Relaxed point defects in TaW2Ga2B4 (Immm)

Each is one defect in a periodic cell, named by the atoms that it adds and removes. Nearby atoms may have rearranged, and its site needn't be the most stable one. Unless it was free, the lattice is the bulk crystal's, which may come from another functional.

One Ga vacancy (B36Ga17Ta9W18), relaxed in r2SCAN:
80
Lattice="0 0 9.4158 -4.8277 9.5832 -4.7079 -19.3106 19.1665 0" pbc="T T T"
B -6.456 10.472 -3.139
W -8.044 12.163 -3.139
Ga -11.295 15.039 -3.139
Ta -16.083 19.165 -3.139
B -17.698 20.996 -3.139
Ta -8.047 9.581 -1.566
Ta -4.828 9.568 -1.568
B -9.655 11.41 -1.571
Ga -9.655 13.73 -1.587
W -12.87 16.606 -1.573
B -14.483 18.248 -1.582
B -17.701 20.08 -1.568
W -19.311 21.745 -1.563
B -22.527 26.914 -1.565
Ga -3.187 5.418 -1.538
B -1.616 1.829 -0.001
W -4.828 6.993 0.005
B -6.438 8.67 -0.001
B -9.655 10.504 0.004
B -6.438 10.497 -0.002
W -11.272 12.178 -0.012
W -8.038 12.178 -0.012
Ga -14.483 15.044 -0.035
Ga -11.296 15.001 -0.031
B -14.483 17.344 -0.007
Ta -16.091 19.164 -0.003
B -17.695 20.995 -0.001
Ga -20.752 23.389 0.163
Ga -3.188 5.455 1.569
B -6.437 7.766 1.569
Ta -8.055 9.581 1.569
B -9.655 11.417 1.569
Ga -12.894 13.728 1.569
Ga -9.655 13.738 1.569
W -16.09 16.574 1.569
W -12.876 16.574 1.569
B -17.697 18.241 1.569
B -14.483 18.25 1.569
B -17.682 20.055 1.569
W -19.311 21.653 1.569
B -22.529 26.932 1.569
Ga -20.752 23.389 2.975
B -1.616 1.829 3.139
W -4.828 6.993 3.134
B -6.438 8.67 3.14
B -9.655 10.504 3.134
B -6.438 10.497 3.14
B -14.483 17.344 3.145
Ta -16.091 19.164 3.141
B -17.695 20.995 3.139
W -11.272 12.178 3.151
W -8.038 12.178 3.151
Ga -14.483 15.044 3.174
Ga -11.296 15.001 3.17
Ga -3.187 5.418 4.677
B -6.439 7.748 4.704
Ta -8.047 9.581 4.705
Ta -4.828 9.568 4.707
B -9.655 11.41 4.709
Ga -9.655 13.73 4.725
W -16.096 16.606 4.711
W -12.87 16.606 4.711
B -14.483 18.248 4.72
B -17.7 18.253 4.707
B -17.701 20.08 4.706
W -19.311 21.745 4.701
B -22.527 26.914 4.704
Ga -13.041 13.806 4.871
B -1.613 1.83 6.277
W -4.828 6.986 6.277
B -6.441 8.658 6.277
B -9.655 10.5 6.277
W -11.267 12.163 6.277
B -14.483 17.232 6.277
Ta -19.311 19.176 6.277
Ga -20.899 23.311 6.277
Ga -13.041 13.806 7.683
W -16.096 16.606 7.843
B -17.7 18.253 7.848
B -6.439 7.748 7.851
